Relaxed crystal structures

YFeC (P42/mmc), relaxed in PBEsol:
{"group": "P4_2/mmc", "cell": {"a": 3.618, "c": 6.834}, "sites": [["Y", "2e", 0, 0, 0.25], ["Fe", "2b", 0.5, 0.5, 0], ["C", "2c", 0, 0.5, 0]]}

YFe2C2 (Fddd), relaxed in r2SCAN:
{"group": "Fddd", "origin": 2, "cell": {"a": 5.911, "b": 8.37, "c": 8.943}, "sites": [["Y", "8a", 0.125, 0.125, 0.125], ["Fe", "16g", 0.125, 0.125, 0.4911], ["C", "16f", 0.125, 0.438, 0.125]]}

LuFeC (P42/mmc), relaxed in r2SCAN:
{"group": "P4_2/mmc", "cell": {"a": 3.625, "c": 6.671}, "sites": [["Lu", "2e", 0, 0, 0.25], ["Fe", "2b", 0.5, 0.5, 0], ["C", "2c", 0, 0.5, 0]]}

Lu2FeCoC2 (Pmmm), relaxed in PBEsol:
{"group": "Pmmm", "cell": {"a": 3.62, "b": 3.54, "c": 6.491}, "sites": [["Lu", "2q", 0, 0, 0.2515], ["Fe", "1f", 0.5, 0.5, 0], ["Co", "1h", 0.5, 0.5, 0.5], ["C", "1e", 0, 0.5, 0], ["C", "1d", 0.5, 0, 0.5]]}

LuMnC (P42/mmc), relaxed in PBEsol:
{"group": "P4_2/mmc", "cell": {"a": 3.689, "c": 6.335}, "sites": [["Lu", "2e", 0, 0, 0.25], ["Mn", "2b", 0.5, 0.5, 0], ["C", "2c", 0, 0.5, 0]]}

TiCr2GeC2 (P63/mmc), relaxed in r2SCAN:
{"group": "P6_3/mmc", "cell": {"a": 3.012, "c": 17.235}, "sites": [["Ti", "2a", 0, 0, 0], ["Cr", "4f", "1/3", "2/3", 0.1338], ["Ge", "2b", 0, 0, 0.25], ["C", "4f", "1/3", "2/3", 0.5764]]}

Lu2FeCoC2 (P42/mcm), relaxed in PBEsol:
{"group": "P4_2/mcm", "cell": {"a": 5.059, "c": 6.479}, "sites": [["Lu", "4e", 0, 0.5, 0.25], ["Fe", "2a", 0, 0, 0], ["Co", "2c", 0.5, 0.5, 0], ["C", "4i", 0.2493, 0.2493, 0]]}
